Relaxed structures: Ni3In with Al on 2 of 6 In sites

The cell and atoms relaxed within their starting symmetry. The learned potential PET-MAD chose the sites of any additives.

The crystal (Al2In4Ni18), relaxed in r2SCAN:
{"group": "C2/c", "cell": {"a": 9.816, "b": 8.999, "c": 6.627, "beta": 96.75}, "sites": [["Al", "4e", 0, 0.4164, 0.25], ["In", "8f", 0.1646, 0.0818, 0.0831], ["Ni", "4e", 0, 0.1013, 0.75], ["Ni", "8f", 0.0773, 0.3393, 0.9122], ["Ni", "8f", 0.0867, 0.1792, 0.4237], ["Ni", "8f", 0.1607, 0.4132, 0.5823], ["Ni", "8f", 0.2491, 0.3292, 0.2587]]}
